Relaxed structures: Ge0.875Sn0.125/Si0.875Sn0.125 on Ge0.9Sn0.1(001)

Each layer is strained to the substrate's lattice, and an alloy is one quasirandom cell.

Bulk Si0.875Sn0.125, strained in its (001) plane (28 Si and 4 Sn atoms), relaxed in r2SCAN+rVV10:
32
Lattice="8.1162 0 0 0 8.1162 0 0 0 10.8579" pbc="T T T"
Si 0.044 4.073 0.706
Si 0.022 8.113 0.679
Si 4.021 4.156 0.828
Si 4.038 8.025 0.8
Si 6.125 4.093 2.042
Si 6.124 8.079 2.036
Si 1.996 4.07 2.064
Si 1.995 8.1 2.06
Si 1.913 2.043 3.272
Si 6.204 2.025 3.301
Si 2.006 6.063 3.394
Si 6.111 6.087 3.421
Si 0.041 2.04 4.686
Sn 4.023 2.037 4.698
Si 0.022 6.071 4.718
Si 4.035 6.061 4.734
Si 0.024 4.064 6.048
Si 0.131 8.107 5.957
Si 3.914 8.002 6.087
Si 4.043 4.148 6.175
Sn 6.118 0.071 7.37
Si 6.129 3.999 7.369
Si 1.995 4.089 7.465
Si 1.981 8.079 7.459
Si 1.917 2.03 8.724
Si 6.213 2.157 8.812
Si 1.998 6.082 8.858
Sn 6.095 5.981 8.959
Si 0.028 2.058 10.191
Sn 4.044 2.051 10.198
Si 0.131 6.078 10.302
Si 3.914 6.075 10.315

A superlattice of the two layers (43 Ge, 43 Si and 10 Sn atoms), relaxed in r2SCAN:
96
Lattice="8.1162 0 0 0 8.1162 0 0 0 33.6479" pbc="T T T"
Ge 8.093 4.083 0.648
Ge 8.099 8.092 0.674
Ge 4.078 4.185 0.771
Ge 4.073 7.991 0.798
Ge 1.992 4.103 2.079
Ge 1.993 8.069 2.129
Ge 6.123 4.098 2.159
Ge 6.124 8.073 2.171
Ge 1.95 2.053 3.425
Ge 6.174 2.029 3.521
Ge 2.005 6.057 3.583
Ge 6.111 6.083 3.641
Ge 0.053 2.048 4.966
Sn 4.016 2.043 4.983
Ge 0.025 6.068 5.029
Ge 4.033 6.059 5.032
Ge 0.106 0.003 6.367
Ge 0.028 4.056 6.452
Ge 3.938 8.038 6.47
Ge 4.043 4.118 6.556
Sn 6.113 0.056 7.87
Ge 6.126 4.021 7.883
Ge 2.002 4.085 7.961
Ge 1.988 8.084 7.95
Ge 1.95 2.027 9.33
Ge 6.182 2.126 9.405
Ge 2.008 6.084 9.445
Sn 6.092 6.012 9.532
Sn 4.044 2.048 10.883
Ge 0.03 2.052 10.878
Ge 0.108 6.074 10.976
Ge 3.941 6.07 10.994
Ge 0.025 0.005 12.323
Ge 0.05 4.059 12.362
Ge 4.035 8.058 12.424
Ge 4.012 4.117 12.463
Ge 6.118 4.085 13.771
Ge 1.999 8.113 13.816
Ge 6.118 8.086 13.759
Ge 1.999 4.06 13.864
Ge 6.178 2.022 15.136
Ge 1.941 2.016 15.218
Ge 6.103 6.091 15.224
Ge 2.014 6.097 15.264
Sn 4.083 2.017 16.681
Ge 8.094 2.018 16.682
Ge 4.074 6.092 16.675
Ge 8.1 6.092 16.655
Si 8.097 4.088 18.012
Si 8.103 8.078 18.037
Si 4.08 4.15 18.115
Si 4.074 8.017 18.141
Si 1.999 4.096 19.316
Si 6.122 4.09 19.404
Si 1.999 8.066 19.368
Si 6.122 8.073 19.414
Si 1.914 2.05 20.548
Si 6.207 2.024 20.661
Si 2.012 6.048 20.72
Si 6.106 6.08 20.785
Si 0.061 2.043 22.015
Sn 4.006 2.041 22.026
Si 0.03 6.063 22.059
Si 4.029 6.054 22.086
Si 0.141 8.107 23.297
Si 0.032 4.06 23.396
Si 3.906 8.006 23.429
Si 4.039 4.141 23.526
Sn 6.12 0.073 24.718
Si 6.131 3.997 24.721
Si 1.995 4.087 24.822
Si 1.981 8.079 24.812
Si 1.916 2.03 26.08
Si 6.214 2.159 26.175
Si 1.999 6.081 26.217
Sn 6.095 5.981 26.324
Si 0.035 2.062 27.555
Sn 4.037 2.055 27.562
Si 0.14 6.076 27.673
Si 3.905 6.071 27.687
Si 0.029 0.004 28.902
Si 0.058 4.07 28.948
Si 4.028 8.03 29.024
Si 4.004 4.152 29.072
Si 6.123 8.085 30.24
Si 1.991 0 30.306
Si 6.124 4.096 30.255
Si 1.993 4.065 30.361
Si 6.2 2.026 31.504
Si 1.914 2.02 31.596
Si 6.112 6.096 31.618
Si 2.004 6.101 31.662
Si 8.101 6.097 32.948
Sn 4.082 2.021 32.975
Si 8.091 2.022 32.952
Si 4.072 6.098 32.956
